Relaxed surfaces of Eu3NbO6 (P21/c)

Miller indices refer to the conventional cell with roughly a = 5.8 Å, b = 6.0 Å, c = 10.1 Å, beta = 124.7°. A slab's termination, or an adsorbate's site, needn't be the most stable one. Unless it was free, the lattice is the bulk crystal's, which may come from another functional.

A (10-1) slab (12 Eu, 4 Nb and 24 O atoms, net moment 80 μB), relaxed in r2SCAN:
40
Lattice="6.0092 0 0 0 8.2798 0 0 0 26.5982" pbc="T T F"
O 0.547 3.916 8.051
O 3.391 6.429 8.32
O 1.146 8.162 8.354
O 3.391 1.686 8.7
Eu 5.806 1.873 8.813
Eu 2.671 4.114 8.75
Eu 5.78 6.022 8.809
Nb 2.894 8.134 9.07
O 4.773 7.944 10.005
O 4.618 4.486 10.391
O 1.439 5.026 10.618
O 2.267 8.07 10.872
O 0.499 2.313 11.016
Nb 0.049 4.147 11.733
Eu 3.32 6.118 11.784
Eu 0.1 8.219 11.835
Eu 2.82 1.962 12.06
O 5.664 5.978 12.544
O 4.558 3.416 12.927
O 1.335 3.7 13.233
O 4.34 0.448 13.365
O 1.554 0.732 13.672
O 2.66 6.45 14.054
Eu 5.824 2.186 14.538
Eu 3.105 4.209 14.763
Eu 0.315 6.309 14.814
Nb 3.053 0.001 14.865
O 3.504 1.835 15.583
O 5.271 4.358 15.726
O 4.443 7.401 15.98
O 1.614 7.941 16.207
O 1.769 4.484 16.593
Nb 5.898 4.294 17.528
Eu 5.676 0.034 17.848
Eu 2.801 2.275 17.785
Eu 2.775 6.406 17.79
O 0.386 2.462 17.898
O 4.15 4.266 18.244
O 0.387 5.999 18.278
O 3.551 0.232 18.547

A (010) slab (12 Eu, 4 Nb and 24 O atoms, net moment 80 μB), relaxed in r2SCAN:
40
Lattice="5.7498 0 0 -0.0047 8.2798 0 0 0 27.1576" pbc="T T F"
O 5.087 4.031 8.176
O 4.624 0.179 8.315
O 2.256 1.733 8.642
Eu 2.955 4.026 8.876
Eu 5.618 6.183 8.884
Eu 0.021 2.099 9.222
Nb 3.02 0.104 9.308
O 3.286 6.367 9.253
O 1.231 7.821 10.068
O 1.031 4.711 10.468
O 3.76 0.568 10.95
O 4.029 3.758 10.989
O 0.633 2.274 11.658
Eu 2.717 6.061 11.703
Eu 0.056 0.039 12.049
Nb 5.716 4.127 12.024
O 5.063 6.025 12.299
Eu 2.918 2.203 12.51
O 1.573 4.528 13.169
O 1.843 7.66 13.449
O 4.72 3.52 13.709
O 4.45 0.389 13.989
Eu 0.04 6.343 14.648
O 2.191 1.885 14.859
Eu 2.929 4.179 15.109
Nb 2.839 8.267 15.133
Eu 5.594 1.921 15.454
O 3.505 6.414 15.5
O 0.883 4.708 16.207
O 1.152 7.898 16.168
O 3.909 0.571 16.689
O 4.108 3.681 17.09
Nb 0.143 4.244 17.85
O 0.413 2.227 17.904
Eu 2.894 6.239 17.936
Eu 2.746 2.043 18.273
Eu 0.078 8.166 18.282
O 5.129 5.873 18.516
O 1.747 4.319 18.843
O 2.21 8.171 18.982

A (111) slab (24 Eu, 8 Nb and 48 O atoms, net moment 160 μB), relaxed in r2SCAN:
80
Lattice="8.3169 0 0 -0.3701 11.7275 0 0 0 27.0876" pbc="T T F"
O 4.436 0.536 8.246
O 0.249 10.237 8.173
O -0.098 4.32 8.26
O 4.099 6.311 8.277
O 6.591 8.248 8.475
Eu 4.337 2.642 8.945
Eu 6.363 5.848 8.852
Eu 4.284 8.441 8.962
Eu 2.046 5.718 9.081
Eu 6.155 11.649 9.217
Nb -0.074 8.815 9.285
Eu 2.248 11.282 9.251
O 6.617 2.29 9.445
Nb 0.177 2.905 9.458
O 2.143 3.353 9.493
O 1.96 8.693 9.606
O 0.685 1.014 9.692
O 0.008 6.827 9.883
O 4.417 10.515 10.431
O 5.171 4.708 10.629
O 7.611 9.769 10.769
O 4.065 1.606 11.104
O 4.639 7.543 11.084
O -0.019 3.597 11.195
O 2.508 5.646 11.433
Eu 0.417 0.058 11.935
Eu 6.087 2.857 11.928
O 2.23 11.009 11.891
O 6.408 0.439 12.03
Eu 2.352 3.123 11.984
Eu 0.172 5.88 12.028
Nb 4.437 5.831 12.071
Eu 2.557 8.607 12.083
Nb 4.106 11.594 12.075
Eu 6.39 8.615 12.456
O 6.258 6.131 12.83
O 4.155 4.13 13.119
O 0.476 7.9 13.234
O 4.59 9.971 13.182
O 1.052 1.737 13.484
O 3.647 6.967 13.604
O 4.223 0.804 13.853
O -0.261 10.46 13.905
O 0.544 4.573 13.968
O 6.758 2.573 14.257
Eu 6.625 0.088 14.632
Eu 2.142 0.096 15.005
Nb 0.262 2.872 15.016
Nb 0.222 8.837 15.013
Eu 4.527 2.824 15.06
Eu 2.347 5.58 15.104
O 6.608 8.264 15.058
Eu 6.929 5.847 15.16
Eu 4.282 8.645 15.152
O 2.099 9.422 15.196
O 2.191 3.057 15.654
O 4.718 5.107 15.892
O 0.06 1.16 16.004
O 0.634 7.097 15.983
O 5.035 10.662 16.319
O 7.844 3.996 16.458
O -0.088 9.916 16.657
O 4.691 1.876 17.204
O 4.014 7.69 17.395
O 2.739 0.011 17.481
O 2.556 5.351 17.594
Nb 4.522 5.798 17.63
O 6.399 6.414 17.643
Eu 2.081 9.149 17.837
Nb 4.403 11.616 17.803
Eu 6.49 8.782 17.87
Eu 2.653 2.986 18.007
Eu 0.415 0.263 18.126
Eu 0.362 6.061 18.143
Eu 6.653 2.856 18.235
O 6.425 0.456 18.612
O 0.6 2.392 18.81
O 4.797 4.384 18.827
O 0.262 8.167 18.841
O 4.079 10.194 18.914

A (11-3) slab (24 Eu, 8 Nb and 48 O atoms, net moment 160 μB), relaxed in r2SCAN:
80
Lattice="8.3169 0 0 0.3636 11.7323 0 0 0 26.7812" pbc="T T F"
O 8.349 3.553 8.003
O 3.574 7.125 8.016
O 0.481 9.461 8.052
O 6.034 0.162 8.448
O 4.02 1.875 8.467
Eu 6.4 2.698 8.777
Eu 0.268 5.666 8.765
Eu 8.653 11.541 8.841
Eu 1.899 2.697 9.049
O 6.252 6.467 9.005
Eu 6.879 8.778 9.115
Eu 2.427 8.917 9.074
Nb 4.292 0.144 9.237
Nb 4.31 5.962 9.231
O 2.602 4.937 9.398
O 2.652 11.711 9.373
O 4.713 9.87 9.463
O 5.205 4.265 10.039
O 0.795 7.594 10.331
O 7.913 1.768 10.417
O 8.026 10.304 10.715
O 4.055 6.846 10.846
O 8.346 4.606 10.938
O 4.623 0.657 11.001
O 2.067 2.644 11.408
Eu 6.377 5.733 11.749
Eu 4.566 8.982 11.74
Eu 4.376 2.955 11.801
Eu 2.066 5.685 11.81
O 6.793 8.12 11.828
O 2.251 9.528 11.8
Nb 0.389 8.78 11.889
Nb 0.159 2.9 12.002
Eu 2.3 0.203 12.081
Eu 6.666 0.114 12.243
O 6.604 3 12.611
O 0.376 1.181 13.038
O 0.96 7.345 13.123
O 3.921 4.804 13.227
O 5.153 10.612 13.327
O 8.236 9.951 13.454
O 0.787 4.026 13.555
O 3.748 1.485 13.658
O 4.333 7.649 13.744
O 6.421 5.83 14.17
Eu 6.359 8.716 14.539
Eu 2.409 8.627 14.701
Nb 4.55 5.93 14.78
Nb 4.32 0.05 14.892
O 6.233 0.709 14.953
Eu 2.642 3.145 14.971
Eu 6.648 3.097 15.032
Eu 0.333 5.875 14.98
O 2.821 11.034 14.981
Eu 0.506 11.581 15.041
O 2.642 6.186 15.373
O 4.68 4.224 15.844
O 8.402 8.173 15.781
O 0.654 1.984 15.936
O 5.363 10.258 16.066
O 5.113 7.062 16.365
O 3.914 1.236 16.45
O 7.82 4.565 16.742
O 0.359 10.692 17.318
O 2.107 3.893 17.383
O 2.421 8.852 17.408
Nb 0.399 2.868 17.55
Nb 0.417 8.686 17.544
Eu 6.147 0.051 17.666
Eu 2.809 6.133 17.732
Eu 2.645 11.646 17.708
O 6.773 2.363 17.776
Eu 4.736 9.022 17.94
Eu 4.44 3.164 18.016
Eu 6.625 6.132 18.004
O 0.689 6.955 18.314
O 6.992 8.668 18.333
O 4.591 11.101 18.73
O 1.135 1.705 18.765
O 4.677 5.277 18.778
